Relaxed structures: Fddd Sc2S3(001) on P42/mnm GeO2(100)

2 cells of Sc2S3(001) on 6 of GeO2(100), with [100] along [01-2]; the film is strained by +3.6% and −4.5% in the plane and +0.7% along its normal. The learned potential PET-MAD placed the film on the substrate, for up to three pairs of terminations. DFT then relaxed up to 6 Å on each side of the interface, with the rest of the substrate held and the rest of the film rigid, and the same atoms of each slab alone.

The strained slab of Fddd Sc2S3(001) alone (48 S and 32 Sc atoms), relaxed in r2SCAN+rVV10:
80
Lattice="5.7505 4.3996 0 -5.7505 8.7991 0 0 0 33.6" pbc="T T F"
S -3.029 5.086 6.65
S 0.082 0.373 6.653
S 2.721 2.885 6.65
S 0.082 6.973 6.651
Sc 1.403 4.932 6.923
Sc -4.348 7.131 6.923
Sc 1.401 1.631 8.423
Sc 4.275 3.83 8.433
Sc -1.474 6.03 8.431
Sc 1.401 8.232 8.423
S -0.066 3.838 8.53
S 2.875 6.023 8.531
S -2.878 8.222 8.53
S -0.067 10.437 8.53
S -0.006 0.44 10.289
S 2.812 2.825 10.289
S -2.938 5.026 10.289
S -0.007 7.04 10.289
Sc 1.402 4.931 10.366
Sc -4.349 7.131 10.366
Sc 4.279 3.834 12.194
S -0.048 3.923 12.212
S 2.852 5.945 12.211
Sc -1.472 6.034 12.194
S -2.899 8.145 12.211
S -0.048 10.522 12.212
S -0.043 0.489 14.035
Sc -1.474 2.735 13.975
S 2.853 2.781 14.035
S -2.897 4.981 14.035
S -0.043 7.088 14.035
Sc -1.474 9.334 13.975
Sc 1.402 4.933 14.055
Sc -4.349 7.133 14.055
S -0.097 3.857 15.819
S 2.897 6.011 15.819
S -2.853 8.211 15.819
S -0.097 10.456 15.819
Sc 4.278 3.837 15.89
Sc -1.473 6.036 15.89
Sc -1.473 2.736 17.709
Sc -1.473 9.335 17.709
S -0.098 0.56 17.78
S 2.901 2.712 17.781
S -2.85 4.912 17.781
S -0.098 7.159 17.78
Sc 1.402 1.633 19.542
Sc 1.402 8.232 19.542
S -0.042 3.789 19.565
Sc 4.277 3.835 19.624
Sc -1.474 6.035 19.624
S 2.853 6.082 19.567
S -2.898 8.282 19.567
S -0.042 10.388 19.565
S -0.048 0.624 21.388
S 2.849 2.646 21.388
Sc -1.472 2.736 21.404
S -2.901 4.846 21.388
S -0.048 7.223 21.388
Sc -1.472 9.336 21.404
Sc 1.401 1.633 23.234
Sc 1.401 8.232 23.234
S -0.007 3.741 23.312
S 2.812 6.127 23.311
S -2.938 8.327 23.311
S -0.007 10.34 23.312
S -0.07 0.541 25.07
S 2.872 2.725 25.07
S -2.878 4.925 25.07
S -0.069 7.14 25.07
Sc -1.476 2.734 25.17
Sc 1.402 4.935 25.174
Sc -4.349 7.135 25.174
Sc -1.476 9.333 25.17
Sc 1.402 1.633 26.677
Sc 1.402 8.232 26.677
S 0.083 3.675 26.947
S 0.083 10.274 26.947
S 2.721 6.186 26.95
S -3.03 8.386 26.95
